Relaxed structures from a DFT study of an adlayer of cod on Pt(111)

They can include metastable forms and reference structures, such as a clean host or a free molecule. Learned potentials proposed many of the starting structures, and made any amorphous part.

A slab (C8H12Pt100), relaxed in rev-vdW-DF2 with the first 50 atoms held:
120
Lattice="13.9799 0 0 -6.99 12.107 0 0 0 27.5" pbc="T T F"
Pt 0 0 6
Pt 2.796 0 6
Pt 5.592 0 6
Pt 8.388 0 6
Pt 11.184 0 6
Pt -1.398 2.421 6
Pt 1.398 2.421 6
Pt 4.194 2.421 6
Pt 6.99 2.421 6
Pt 9.786 2.421 6
Pt -2.796 4.843 6
Pt 0 4.843 6
Pt 2.796 4.843 6
Pt 5.592 4.843 6
Pt 8.388 4.843 6
Pt -4.194 7.264 6
Pt -1.398 7.264 6
Pt 1.398 7.264 6
Pt 4.194 7.264 6
Pt 6.99 7.264 6
Pt -5.592 9.686 6
Pt -2.796 9.686 6
Pt 0 9.686 6
Pt 2.796 9.686 6
Pt 5.592 9.686 6
Pt 0 1.614 8.283
Pt 2.796 1.614 8.283
Pt 5.592 1.614 8.283
Pt 8.388 1.614 8.283
Pt 11.184 1.614 8.283
Pt -1.398 4.036 8.283
Pt 1.398 4.036 8.283
Pt 4.194 4.036 8.283
Pt 6.99 4.036 8.283
Pt 9.786 4.036 8.283
Pt -2.796 6.457 8.283
Pt 0 6.457 8.283
Pt 2.796 6.457 8.283
Pt 5.592 6.457 8.283
Pt 8.388 6.457 8.283
Pt -4.194 8.878 8.283
Pt -1.398 8.878 8.283
Pt 1.398 8.878 8.283
Pt 4.194 8.878 8.283
Pt 6.99 8.878 8.283
Pt -5.592 11.3 8.283
Pt -2.796 11.3 8.283
Pt 0 11.3 8.283
Pt 2.796 11.3 8.283
Pt 5.592 11.3 8.283
Pt 1.403 0.816 10.526
Pt 4.218 0.792 10.539
Pt 12.587 0.818 10.527
Pt -0.011 3.249 10.535
Pt 2.792 3.23 10.514
Pt 11.168 3.222 10.536
Pt 4.206 5.627 10.536
Pt 7 5.633 10.544
Pt 9.781 5.632 10.543
Pt -1.4 5.673 10.541
Pt 1.387 5.666 10.537
Pt -2.784 8.077 10.542
Pt 2.799 8.052 10.523
Pt 5.604 8.059 10.537
Pt 8.398 8.062 10.54
Pt -4.175 10.484 10.534
Pt 4.208 10.487 10.52
Pt 7.004 10.494 10.534
Pt 7.006 0.798 10.599
Pt 9.769 0.788 10.563
Pt 5.626 3.201 10.57
Pt 8.362 3.192 10.604
Pt 0.001 8.126 10.598
Pt -1.367 10.512 10.623
Pt 1.393 10.49 10.563
Pt -1.391 2.429 12.831
Pt 1.374 2.432 12.822
Pt 9.813 2.413 12.842
Pt 4.139 2.46 12.762
Pt -2.789 4.843 12.833
Pt 5.604 4.824 12.835
Pt 8.393 4.814 12.85
Pt -0.005 4.861 12.835
Pt 2.786 4.853 12.824
Pt 4.215 7.239 12.823
Pt 7.009 7.237 12.832
Pt -4.181 7.252 12.832
Pt -1.389 7.285 12.85
Pt 1.401 7.271 12.839
Pt 2.861 9.632 12.766
Pt -5.584 9.67 12.829
Pt -2.801 9.684 12.842
Pt 5.63 9.666 12.822
Pt -6.982 12.103 12.823
Pt -4.224 12.103 12.8
Pt 4.241 12.1 12.803
Pt 5.562 0.024 12.945
Pt 1.451 12.057 12.944
Pt 7.013 2.354 13.093
Pt 0.005 9.735 13.105
C 5.43 0.694 14.936
H 4.441 1.191 14.914
H 2.555 10.919 14.938
C 1.567 11.416 14.947
C 6.473 1.763 15.084
C 0.522 10.349 15.097
H 5.976 2.721 15.319
H 1.016 9.392 15.34
H 9.598 1.044 15.518
H -2.607 11.075 15.525
C 8.701 0.508 15.872
C -1.709 11.612 15.873
C 7.582 1.543 16.091
C -0.592 10.575 16.098
H 8.068 2.513 16.278
H -1.08 9.607 16.285
H 8.985 0.104 16.866
H -1.988 12.027 16.863
H 7.051 1.297 17.033
H -0.064 10.823 17.041

A slab (C8H12Pt100), relaxed in rev-vdW-DF2 with the first 50 atoms held:
120
Lattice="13.9799 0 0 -6.99 12.107 0 0 0 27.5" pbc="T T F"
Pt 0 0 6
Pt 2.796 0 6
Pt 5.592 0 6
Pt 8.388 0 6
Pt 11.184 0 6
Pt -1.398 2.421 6
Pt 1.398 2.421 6
Pt 4.194 2.421 6
Pt 6.99 2.421 6
Pt 9.786 2.421 6
Pt -2.796 4.843 6
Pt 0 4.843 6
Pt 2.796 4.843 6
Pt 5.592 4.843 6
Pt 8.388 4.843 6
Pt -4.194 7.264 6
Pt -1.398 7.264 6
Pt 1.398 7.264 6
Pt 4.194 7.264 6
Pt 6.99 7.264 6
Pt -5.592 9.686 6
Pt -2.796 9.686 6
Pt 0 9.686 6
Pt 2.796 9.686 6
Pt 5.592 9.686 6
Pt 0 1.614 8.283
Pt 2.796 1.614 8.283
Pt 5.592 1.614 8.283
Pt 8.388 1.614 8.283
Pt 11.184 1.614 8.283
Pt -1.398 4.036 8.283
Pt 1.398 4.036 8.283
Pt 4.194 4.036 8.283
Pt 6.99 4.036 8.283
Pt 9.786 4.036 8.283
Pt -2.796 6.457 8.283
Pt 0 6.457 8.283
Pt 2.796 6.457 8.283
Pt 5.592 6.457 8.283
Pt 8.388 6.457 8.283
Pt -4.194 8.878 8.283
Pt -1.398 8.878 8.283
Pt 1.398 8.878 8.283
Pt 4.194 8.878 8.283
Pt 6.99 8.878 8.283
Pt -5.592 11.3 8.283
Pt -2.796 11.3 8.283
Pt 0 11.3 8.283
Pt 2.796 11.3 8.283
Pt 5.592 11.3 8.283
Pt 1.405 0.809 10.54
Pt 4.207 0.815 10.54
Pt 9.795 0.831 10.548
Pt 12.585 0.81 10.536
Pt -0.01 3.223 10.54
Pt 2.814 3.228 10.538
Pt 1.387 5.633 10.538
Pt 4.216 5.633 10.534
Pt 0 8.049 10.534
Pt 2.795 8.049 10.536
Pt -2.783 8.071 10.524
Pt 5.589 8.06 10.531
Pt 8.385 8.076 10.524
Pt -4.185 10.498 10.539
Pt -1.381 10.498 10.534
Pt 1.405 10.482 10.518
Pt 4.19 10.488 10.532
Pt 6.987 10.493 10.536
Pt 7.005 0.836 10.557
Pt 5.639 3.219 10.593
Pt 8.407 3.243 10.61
Pt 11.157 3.226 10.622
Pt -1.439 5.615 10.582
Pt 7.026 5.631 10.578
Pt 9.785 5.637 10.565
Pt 2.814 0.011 12.832
Pt -1.386 2.399 12.844
Pt 1.408 2.422 12.828
Pt 4.215 2.424 12.839
Pt -0.007 4.827 12.836
Pt 2.804 4.835 12.83
Pt 5.595 4.856 12.846
Pt 1.398 7.239 12.834
Pt -4.182 7.326 12.77
Pt -1.393 7.254 12.825
Pt 4.193 7.253 12.836
Pt 6.981 7.288 12.822
Pt 2.809 9.647 12.826
Pt -5.586 9.709 12.826
Pt -2.78 9.697 12.825
Pt 0.006 9.659 12.825
Pt 5.599 9.677 12.826
Pt 1.408 12.03 12.766
Pt -6.974 12.103 12.832
Pt -1.383 12.105 12.819
Pt 4.219 12.069 12.817
Pt 7.048 2.444 13.002
Pt 9.794 2.359 13.013
Pt 11.144 4.821 13.016
Pt 8.402 4.904 13.014
H 9.206 0.854 14.988
C 9.151 1.959 14.993
C 7.699 2.336 15.029
C 10.483 4.895 15.042
C 9.031 5.274 15.006
H 8.978 6.377 15.011
H 7.087 1.445 15.257
H -2.885 5.784 15.28
H 11.955 3.416 15.474
H 6.223 3.805 15.479
C 7.207 3.498 15.872
C 10.974 3.724 15.874
C 10.104 2.469 16.074
C 8.073 4.757 16.078
H 10.801 1.645 16.294
H 7.372 5.578 16.294
H 6.989 3.084 16.877
H 11.199 4.129 16.881
H 9.495 2.595 16.988
H 8.676 4.632 16.996

A slab (C8H12Pt100), relaxed in rev-vdW-DF2 with the first 50 atoms held:
120
Lattice="13.9799 0 0 -6.99 12.107 0 0 0 27.5" pbc="T T F"
Pt 0 0 6
Pt 2.796 0 6
Pt 5.592 0 6
Pt 8.388 0 6
Pt 11.184 0 6
Pt -1.398 2.421 6
Pt 1.398 2.421 6
Pt 4.194 2.421 6
Pt 6.99 2.421 6
Pt 9.786 2.421 6
Pt -2.796 4.843 6
Pt 0 4.843 6
Pt 2.796 4.843 6
Pt 5.592 4.843 6
Pt 8.388 4.843 6
Pt -4.194 7.264 6
Pt -1.398 7.264 6
Pt 1.398 7.264 6
Pt 4.194 7.264 6
Pt 6.99 7.264 6
Pt -5.592 9.686 6
Pt -2.796 9.686 6
Pt 0 9.686 6
Pt 2.796 9.686 6
Pt 5.592 9.686 6
Pt 0 1.614 8.283
Pt 2.796 1.614 8.283
Pt 5.592 1.614 8.283
Pt 8.388 1.614 8.283
Pt 11.184 1.614 8.283
Pt -1.398 4.036 8.283
Pt 1.398 4.036 8.283
Pt 4.194 4.036 8.283
Pt 6.99 4.036 8.283
Pt 9.786 4.036 8.283
Pt -2.796 6.457 8.283
Pt 0 6.457 8.283
Pt 2.796 6.457 8.283
Pt 5.592 6.457 8.283
Pt 8.388 6.457 8.283
Pt -4.194 8.878 8.283
Pt -1.398 8.878 8.283
Pt 1.398 8.878 8.283
Pt 4.194 8.878 8.283
Pt 6.99 8.878 8.283
Pt -5.592 11.3 8.283
Pt -2.796 11.3 8.283
Pt 0 11.3 8.283
Pt 2.796 11.3 8.283
Pt 5.592 11.3 8.283
Pt 1.411 0.8 10.539
Pt 4.211 0.798 10.538
Pt 7 0.818 10.539
Pt 9.778 0.812 10.532
Pt 12.584 0.795 10.534
Pt 0.013 3.221 10.537
Pt 2.809 3.222 10.539
Pt 5.609 3.232 10.531
Pt 11.19 3.217 10.523
Pt 4.212 5.645 10.531
Pt -1.385 5.651 10.523
Pt 1.409 5.655 10.534
Pt -0.008 8.076 10.532
Pt 2.801 8.077 10.524
Pt -4.188 10.477 10.531
Pt -1.402 10.479 10.539
Pt 1.391 10.497 10.54
Pt 4.192 10.487 10.524
Pt 7.004 10.48 10.531
Pt 8.39 3.277 10.58
Pt 9.784 5.652 10.572
Pt -2.837 8.046 10.58
Pt 5.626 8.052 10.566
Pt 7.018 5.679 10.656
Pt 8.378 8.033 10.657
Pt 0.014 0.006 12.826
Pt 2.824 0.001 12.831
Pt 11.184 0.002 12.826
Pt -1.372 2.401 12.826
Pt 1.418 2.411 12.834
Pt 4.208 2.399 12.831
Pt 7.011 2.413 12.839
Pt 9.805 2.401 12.823
Pt -2.726 4.803 12.772
Pt 0.031 4.831 12.825
Pt 2.798 4.829 12.827
Pt 5.583 4.793 12.809
Pt -1.369 7.259 12.823
Pt 1.398 7.264 12.826
Pt 4.15 7.269 12.79
Pt -5.552 9.72 12.808
Pt -2.777 9.673 12.839
Pt 0.005 9.684 12.839
Pt 2.786 9.692 12.834
Pt 5.566 9.723 12.79
Pt -1.378 12.096 12.836
Pt 1.403 12.105 12.839
Pt 8.444 4.835 13.042
Pt -4.157 7.219 13.042
Pt 6.965 7.282 13.148
C 9.005 5.226 15.046
C 9.763 6.536 15.046
H 5.139 7.042 15.094
H 6.27 8.992 15.092
H 9.737 4.41 15.165
H 5.919 4.82 15.216
H -3.145 6.307 15.165
C 6.227 6.896 15.199
C 6.937 8.12 15.198
H -5.389 9.414 15.216
C 6.488 5.556 15.825
C 8.229 8.557 15.825
C 7.893 5.001 16.057
C 9.403 7.608 16.062
H 7.778 3.913 16.182
H -3.688 8.244 16.197
H 5.955 5.574 16.798
H 7.949 9.015 16.795
H 8.271 5.37 17.03
H 9.26 7.093 17.031

A slab (C16H24Pt100), relaxed in rev-vdW-DF2 with the first 50 atoms held:
140
Lattice="13.9799 0 0 -6.99 12.107 0 0 0 27.5" pbc="T T F"
Pt 0 0 6
Pt 2.796 0 6
Pt 5.592 0 6
Pt 8.388 0 6
Pt 11.184 0 6
Pt -1.398 2.421 6
Pt 1.398 2.421 6
Pt 4.194 2.421 6
Pt 6.99 2.421 6
Pt 9.786 2.421 6
Pt -2.796 4.843 6
Pt 0 4.843 6
Pt 2.796 4.843 6
Pt 5.592 4.843 6
Pt 8.388 4.843 6
Pt -4.194 7.264 6
Pt -1.398 7.264 6
Pt 1.398 7.264 6
Pt 4.194 7.264 6
Pt 6.99 7.264 6
Pt -5.592 9.686 6
Pt -2.796 9.686 6
Pt 0 9.686 6
Pt 2.796 9.686 6
Pt 5.592 9.686 6
Pt 0 1.614 8.283
Pt 2.796 1.614 8.283
Pt 5.592 1.614 8.283
Pt 8.388 1.614 8.283
Pt 11.184 1.614 8.283
Pt -1.398 4.036 8.283
Pt 1.398 4.036 8.283
Pt 4.194 4.036 8.283
Pt 6.99 4.036 8.283
Pt 9.786 4.036 8.283
Pt -2.796 6.457 8.283
Pt 0 6.457 8.283
Pt 2.796 6.457 8.283
Pt 5.592 6.457 8.283
Pt 8.388 6.457 8.283
Pt -4.194 8.878 8.283
Pt -1.398 8.878 8.283
Pt 1.398 8.878 8.283
Pt 4.194 8.878 8.283
Pt 6.99 8.878 8.283
Pt -5.592 11.3 8.283
Pt -2.796 11.3 8.283
Pt 0 11.3 8.283
Pt 2.796 11.3 8.283
Pt 5.592 11.3 8.283
Pt 4.175 0.783 10.518
Pt 6.987 0.817 10.531
Pt 9.787 0.803 10.514
Pt 5.6 3.246 10.521
Pt 8.387 3.247 10.529
Pt 11.21 3.203 10.53
Pt -1.367 5.627 10.534
Pt 9.789 5.641 10.508
Pt -2.792 8.072 10.497
Pt -1.385 10.484 10.52
Pt 1.408 10.487 10.529
Pt 4.208 10.467 10.54
Pt 12.62 0.794 10.572
Pt 0.034 3.234 10.627
Pt 2.782 3.206 10.561
Pt 1.421 5.632 10.598
Pt 4.186 5.637 10.559
Pt 6.993 5.72 10.58
Pt 0.045 8.047 10.561
Pt 2.785 8.029 10.591
Pt 5.605 8.093 10.615
Pt 8.367 8.096 10.556
Pt -4.228 10.496 10.559
Pt 6.999 10.515 10.599
Pt 1.364 0.83 10.672
Pt -1.42 7.293 12.75
Pt 11.137 0.032 12.763
Pt 4.256 2.372 12.763
Pt 7.015 2.424 12.823
Pt 9.777 2.42 12.821
Pt 12.58 2.408 12.848
Pt 8.393 4.846 12.831
Pt 11.164 4.82 12.792
Pt 5.641 4.862 12.815
Pt -4.166 7.224 12.753
Pt 4.21 7.259 12.841
Pt -2.766 9.694 12.795
Pt 0.009 9.673 12.826
Pt 2.761 9.657 12.814
Pt -1.379 12.094 12.821
Pt 1.386 12.096 12.822
Pt 2.816 0.004 12.852
Pt -0.022 4.849 12.945
Pt 2.846 4.786 12.936
Pt -5.55 9.657 12.947
Pt 5.563 9.719 12.944
Pt 1.403 2.452 13.127
Pt 1.412 7.188 13.09
Pt 7.002 7.322 13.107
Pt 7.008 12.06 13.119
H 3.965 3.667 14.934
C 2.973 4.157 14.941
C -0.16 5.518 14.934
H -1.154 6.006 14.91
H -4.431 8.528 14.931
C 8.556 9.015 14.945
C 5.424 10.373 14.937
H 4.431 10.861 14.917
C 1.935 3.081 15.105
C 0.875 6.598 15.081
C 7.522 7.936 15.096
C 6.458 11.452 15.098
H 12.936 0.292 15.349
H 8.026 6.985 15.342
H 0.37 7.55 15.321
H 2.444 2.135 15.363
H -1.187 3.78 15.522
H 3.996 5.908 15.488
H 4.398 8.629 15.499
H -4.401 10.758 15.521
C -0.301 4.332 15.879
C 3.113 5.361 15.864
C 5.281 9.178 15.87
C -5.287 10.207 15.881
C 0.83 3.316 16.118
C 1.983 6.379 16.094
C 6.411 8.159 16.105
C -6.419 11.224 16.114
H 1.049 0.088 16.323
H 0.351 2.346 16.33
H 5.938 7.185 16.308
H 2.456 7.354 16.294
H -0.595 4.746 16.866
H 3.418 4.966 16.856
H 4.979 9.581 16.859
H -4.991 9.801 16.871
H 1.454 6.115 17.032
H 6.938 8.427 17.043
H 1.361 3.588 17.053
H 7.03 10.956 17.05

A slab (C16H24Pt100), relaxed in rev-vdW-DF2 with the first 50 atoms held:
140
Lattice="13.9799 0 0 -6.99 12.107 0 0 0 27.5" pbc="T T F"
Pt 0 0 6
Pt 2.796 0 6
Pt 5.592 0 6
Pt 8.388 0 6
Pt 11.184 0 6
Pt -1.398 2.421 6
Pt 1.398 2.421 6
Pt 4.194 2.421 6
Pt 6.99 2.421 6
Pt 9.786 2.421 6
Pt -2.796 4.843 6
Pt 0 4.843 6
Pt 2.796 4.843 6
Pt 5.592 4.843 6
Pt 8.388 4.843 6
Pt -4.194 7.264 6
Pt -1.398 7.264 6
Pt 1.398 7.264 6
Pt 4.194 7.264 6
Pt 6.99 7.264 6
Pt -5.592 9.686 6
Pt -2.796 9.686 6
Pt 0 9.686 6
Pt 2.796 9.686 6
Pt 5.592 9.686 6
Pt 0 1.614 8.283
Pt 2.796 1.614 8.283
Pt 5.592 1.614 8.283
Pt 8.388 1.614 8.283
Pt 11.184 1.614 8.283
Pt -1.398 4.036 8.283
Pt 1.398 4.036 8.283
Pt 4.194 4.036 8.283
Pt 6.99 4.036 8.283
Pt 9.786 4.036 8.283
Pt -2.796 6.457 8.283
Pt 0 6.457 8.283
Pt 2.796 6.457 8.283
Pt 5.592 6.457 8.283
Pt 8.388 6.457 8.283
Pt -4.194 8.878 8.283
Pt -1.398 8.878 8.283
Pt 1.398 8.878 8.283
Pt 4.194 8.878 8.283
Pt 6.99 8.878 8.283
Pt -5.592 11.3 8.283
Pt -2.796 11.3 8.283
Pt 0 11.3 8.283
Pt 2.796 11.3 8.283
Pt 5.592 11.3 8.283
Pt 1.404 0.81 10.52
Pt 9.807 0.804 10.513
Pt 12.59 0.8 10.509
Pt -0.004 3.262 10.539
Pt 11.178 3.257 10.538
Pt 4.195 5.637 10.527
Pt 7.012 5.634 10.527
Pt 2.783 8.045 10.526
Pt 5.619 8.049 10.534
Pt -4.189 10.497 10.511
Pt 1.41 10.471 10.512
Pt 4.213 10.464 10.531
Pt 7.006 10.465 10.53
Pt 6.997 0.811 10.568
Pt 2.828 3.214 10.565
Pt 8.354 3.21 10.569
Pt 1.356 5.635 10.57
Pt 9.82 5.638 10.619
Pt -1.413 5.669 10.609
Pt 8.448 8.03 10.58
Pt -2.782 8.069 10.559
Pt -0.037 8.057 10.564
Pt -1.388 10.545 10.556
Pt 4.224 0.84 10.651
Pt 5.585 3.193 10.652
Pt 12.584 2.342 12.761
Pt 1.349 2.426 12.777
Pt 9.803 2.379 12.799
Pt 8.401 4.812 12.842
Pt 2.756 4.881 12.793
Pt 5.63 4.881 12.798
Pt 1.406 7.28 12.833
Pt 4.209 7.264 12.82
Pt 7.03 7.253 12.837
Pt -2.785 9.743 12.77
Pt 0.038 9.687 12.804
Pt 2.833 9.656 12.827
Pt 5.621 9.651 12.837
Pt 8.402 9.659 12.827
Pt -4.218 12.074 12.792
Pt 1.474 12.057 12.767
Pt 4.224 12.057 12.82
Pt 6.993 12.068 12.816
Pt 5.653 0.011 13.029
Pt 7.023 2.378 13.035
Pt 11.192 4.779 13.014
Pt -0.056 4.874 13.008
Pt -4.138 7.236 13.015
Pt -1.404 7.326 13.018
Pt 4.165 2.447 13.146
C 6.214 0.384 15.034
C 6.973 1.695 15.037
H 11.776 3.278 14.992
C -2.155 4.382 14.994
C -0.701 4.763 15.031
C -3.495 7.314 15.04
C -2.041 7.694 15.003
H -1.992 8.798 15.007
H 2.349 2.195 15.087
H 3.478 4.148 15.092
H 8.045 1.464 15.157
C 3.437 2.051 15.194
C 4.145 3.277 15.196
H 5.798 4.569 15.215
H -0.042 11.676 15.154
H -3.856 12.083 15.209
H -0.092 3.872 15.268
H -4.106 8.202 15.285
H 9.02 5.831 15.469
H 0.767 6.239 15.487
C 3.699 0.712 15.822
C 5.438 3.713 15.826
C -0.215 5.926 15.88
C 9.996 6.143 15.876
C 5.106 0.161 16.053
C 6.613 2.764 16.058
C 10.872 4.889 16.077
C -1.086 7.183 16.083
H 7.502 3.402 16.191
H -1.997 11.178 16.181
H 10.177 4.061 16.293
H -0.387 8.007 16.299
H 3.167 0.727 16.795
H 5.16 4.167 16.799
H -0.001 5.515 16.888
H 9.768 6.545 16.884
H 5.485 0.531 17.025
H 6.474 2.247 17.028
H -2.503 5.015 16.993
H -1.691 7.057 17

A slab (C16H24Pt100), relaxed in rev-vdW-DF2 with the first 50 atoms held:
140
Lattice="13.9799 0 0 -6.99 12.107 0 0 0 27.5" pbc="T T F"
Pt 0 0 6
Pt 2.796 0 6
Pt 5.592 0 6
Pt 8.388 0 6
Pt 11.184 0 6
Pt -1.398 2.421 6
Pt 1.398 2.421 6
Pt 4.194 2.421 6
Pt 6.99 2.421 6
Pt 9.786 2.421 6
Pt -2.796 4.843 6
Pt 0 4.843 6
Pt 2.796 4.843 6
Pt 5.592 4.843 6
Pt 8.388 4.843 6
Pt -4.194 7.264 6
Pt -1.398 7.264 6
Pt 1.398 7.264 6
Pt 4.194 7.264 6
Pt 6.99 7.264 6
Pt -5.592 9.686 6
Pt -2.796 9.686 6
Pt 0 9.686 6
Pt 2.796 9.686 6
Pt 5.592 9.686 6
Pt 0 1.614 8.283
Pt 2.796 1.614 8.283
Pt 5.592 1.614 8.283
Pt 8.388 1.614 8.283
Pt 11.184 1.614 8.283
Pt -1.398 4.036 8.283
Pt 1.398 4.036 8.283
Pt 4.194 4.036 8.283
Pt 6.99 4.036 8.283
Pt 9.786 4.036 8.283
Pt -2.796 6.457 8.283
Pt 0 6.457 8.283
Pt 2.796 6.457 8.283
Pt 5.592 6.457 8.283
Pt 8.388 6.457 8.283
Pt -4.194 8.878 8.283
Pt -1.398 8.878 8.283
Pt 1.398 8.878 8.283
Pt 4.194 8.878 8.283
Pt 6.99 8.878 8.283
Pt -5.592 11.3 8.283
Pt -2.796 11.3 8.283
Pt 0 11.3 8.283
Pt 2.796 11.3 8.283
Pt 5.592 11.3 8.283
Pt 1.395 0.846 10.541
Pt 4.215 0.8 10.535
Pt 12.59 0.844 10.534
Pt 4.195 5.615 10.528
Pt 7.017 5.62 10.541
Pt 2.808 8.042 10.513
Pt 5.612 8.04 10.533
Pt 8.403 8.041 10.533
Pt -2.795 8.079 10.522
Pt -4.185 10.492 10.525
Pt 4.218 10.484 10.511
Pt 7.003 10.484 10.509
Pt 7.01 0.805 10.596
Pt 9.777 0.795 10.555
Pt 2.753 3.225 10.555
Pt 5.619 3.204 10.565
Pt 8.378 3.192 10.597
Pt 11.208 3.224 10.615
Pt -0.02 3.265 10.604
Pt 9.825 5.6 10.588
Pt -1.398 5.662 10.564
Pt 1.358 5.65 10.569
Pt 0.009 8.131 10.572
Pt -1.366 10.518 10.618
Pt 1.403 10.493 10.559
Pt 9.813 2.396 12.844
Pt 4.129 2.465 12.763
Pt 5.61 4.821 12.832
Pt 2.799 4.872 12.828
Pt -4.176 7.247 12.831
Pt 4.229 7.234 12.826
Pt 7.022 7.216 12.836
Pt 1.423 7.296 12.819
Pt -1.394 7.354 12.784
Pt 2.87 9.627 12.76
Pt 5.633 9.629 12.818
Pt 8.402 9.646 12.82
Pt -2.809 9.699 12.831
Pt 7.004 12.025 12.76
Pt -4.226 12.103 12.787
Pt 4.235 12.064 12.783
Pt 5.556 0.035 12.936
Pt 8.408 4.803 12.857
Pt 1.451 12.059 12.936
Pt 12.598 2.365 13.013
Pt 1.337 2.46 12.984
Pt -2.747 4.823 13.016
Pt -0.012 4.926 13.007
Pt 7.011 2.357 13.086
Pt 0.013 9.756 13.093
C 5.429 0.697 14.925
H 4.437 1.192 14.907
H 2.556 10.932 14.935
C 1.565 11.425 14.939
H 13.202 0.87 14.99
C -0.729 1.974 14.992
C 0.722 2.361 15.016
C -2.092 4.897 15.04
C -0.642 5.29 14.995
H -0.604 6.394 15.002
C 6.468 1.772 15.075
C 0.525 10.352 15.086
H 1.341 1.475 15.249
H 5.967 2.727 15.315
H -2.709 5.779 15.288
H 1.025 9.399 15.335
H 2.184 3.849 15.448
H 9.582 1.058 15.497
H 10.449 3.383 15.456
H -2.607 11.081 15.521
C 8.694 0.517 15.866
C 1.208 3.533 15.854
C 11.414 3.717 15.875
C -1.707 11.616 15.867
C 7.572 1.547 16.09
C 12.316 2.487 16.089
C 0.333 4.787 16.061
C -0.591 10.576 16.089
H 11.645 1.653 16.349
H 8.054 2.518 16.287
H 1.032 5.616 16.259
H -1.083 9.607 16.268
H 8.987 0.117 16.86
H 1.436 3.128 16.861
H 11.164 4.116 16.879
H -1.979 12.033 16.86
H 7.039 1.29 17.028
H -1.038 2.649 16.985
H -0.256 4.668 16.989
H -0.067 10.818 17.035

A slab (C16H24Pt100), relaxed in rev-vdW-DF2 with the first 50 atoms held:
140
Lattice="13.9799 0 0 -6.99 12.107 0 0 0 27.5" pbc="T T F"
Pt 0 0 6
Pt 2.796 0 6
Pt 5.592 0 6
Pt 8.388 0 6
Pt 11.184 0 6
Pt -1.398 2.421 6
Pt 1.398 2.421 6
Pt 4.194 2.421 6
Pt 6.99 2.421 6
Pt 9.786 2.421 6
Pt -2.796 4.843 6
Pt 0 4.843 6
Pt 2.796 4.843 6
Pt 5.592 4.843 6
Pt 8.388 4.843 6
Pt -4.194 7.264 6
Pt -1.398 7.264 6
Pt 1.398 7.264 6
Pt 4.194 7.264 6
Pt 6.99 7.264 6
Pt -5.592 9.686 6
Pt -2.796 9.686 6
Pt 0 9.686 6
Pt 2.796 9.686 6
Pt 5.592 9.686 6
Pt 0 1.614 8.283
Pt 2.796 1.614 8.283
Pt 5.592 1.614 8.283
Pt 8.388 1.614 8.283
Pt 11.184 1.614 8.283
Pt -1.398 4.036 8.283
Pt 1.398 4.036 8.283
Pt 4.194 4.036 8.283
Pt 6.99 4.036 8.283
Pt 9.786 4.036 8.283
Pt -2.796 6.457 8.283
Pt 0 6.457 8.283
Pt 2.796 6.457 8.283
Pt 5.592 6.457 8.283
Pt 8.388 6.457 8.283
Pt -4.194 8.878 8.283
Pt -1.398 8.878 8.283
Pt 1.398 8.878 8.283
Pt 4.194 8.878 8.283
Pt 6.99 8.878 8.283
Pt -5.592 11.3 8.283
Pt -2.796 11.3 8.283
Pt 0 11.3 8.283
Pt 2.796 11.3 8.283
Pt 5.592 11.3 8.283
Pt 6.993 0.803 10.517
Pt 9.81 0.807 10.528
Pt 0.016 3.218 10.521
Pt 5.604 3.212 10.506
Pt 8.412 3.225 10.535
Pt 11.206 3.209 10.536
Pt -1.389 5.637 10.522
Pt 7.015 5.654 10.512
Pt 9.793 5.665 10.53
Pt -2.797 8.079 10.515
Pt -1.41 10.484 10.514
Pt 1.405 10.487 10.52
Pt 4.195 10.485 10.509
Pt 4.16 0.794 10.554
Pt 12.646 0.777 10.578
Pt 2.791 3.266 10.567
Pt 4.194 5.64 10.567
Pt 0.032 8.044 10.562
Pt 2.784 8.026 10.647
Pt 5.557 8.037 10.551
Pt 8.391 8.124 10.563
Pt 7.002 10.49 10.566
Pt 1.425 0.782 10.658
Pt 1.426 5.671 10.66
Pt -4.218 10.526 10.651
Pt 5.644 0.009 12.782
Pt 8.41 0.012 12.819
Pt 11.189 0.004 12.821
Pt 4.244 2.438 12.774
Pt 7.034 2.41 12.826
Pt 9.809 2.412 12.843
Pt 12.586 2.392 12.845
Pt 1.387 2.456 12.814
Pt -0.033 4.801 12.803
Pt 5.675 4.804 12.766
Pt 8.425 4.827 12.831
Pt 11.177 4.82 12.824
Pt -1.44 7.243 12.786
Pt 7.017 7.237 12.801
Pt 9.78 7.253 12.832
Pt -2.782 9.642 12.803
Pt 5.552 9.641 12.761
Pt -0.013 9.711 12.781
Pt 2.811 9.719 12.789
Pt 4.221 7.211 13.016
Pt 8.35 9.671 13.035
Pt 6.976 12.058 13.046
Pt 2.851 4.845 13.051
Pt 2.832 0.009 13.159
Pt 1.369 7.271 13.154
C 3.439 5.252 15.048
C 4.199 6.563 15.025
C 7.781 10.039 15.035
C 7.019 11.349 15.04
H 3.516 1.692 15.11
H 5.272 6.335 15.141
H -0.44 7.024 15.103
H 0.681 8.983 15.087
H 7.048 9.222 15.148
H -2.338 11.853 15.102
C 2.852 0.819 15.213
H 1.198 2.105 15.246
H 4.177 4.441 15.168
H 0.389 4.805 15.238
C 0.649 6.888 15.208
C 1.353 8.116 15.197
H 2.978 9.436 15.205
H -3.12 9.629 15.224
H 5.946 11.117 15.151
C -3.424 11.704 15.207
C 0.93 5.559 15.848
C 2.645 8.57 15.816
C -3.689 10.364 15.833
C 1.559 1.246 15.851
C 3.848 7.65 16.03
C 0.379 0.301 16.072
C 2.35 5.056 16.093
H 4.728 8.309 16.117
C -5.096 9.81 16.056
H -0.509 0.941 16.201
H -4.983 8.72 16.174
H 2.265 3.975 16.284
H 1.838 1.683 16.832
H 0.393 5.572 16.818
H 2.369 9.014 16.794
H -3.164 10.382 16.81
H 2.728 5.489 17.039
H 3.756 7.156 17.016
H -5.478 10.175 17.029
H -6.479 11.884 17.039
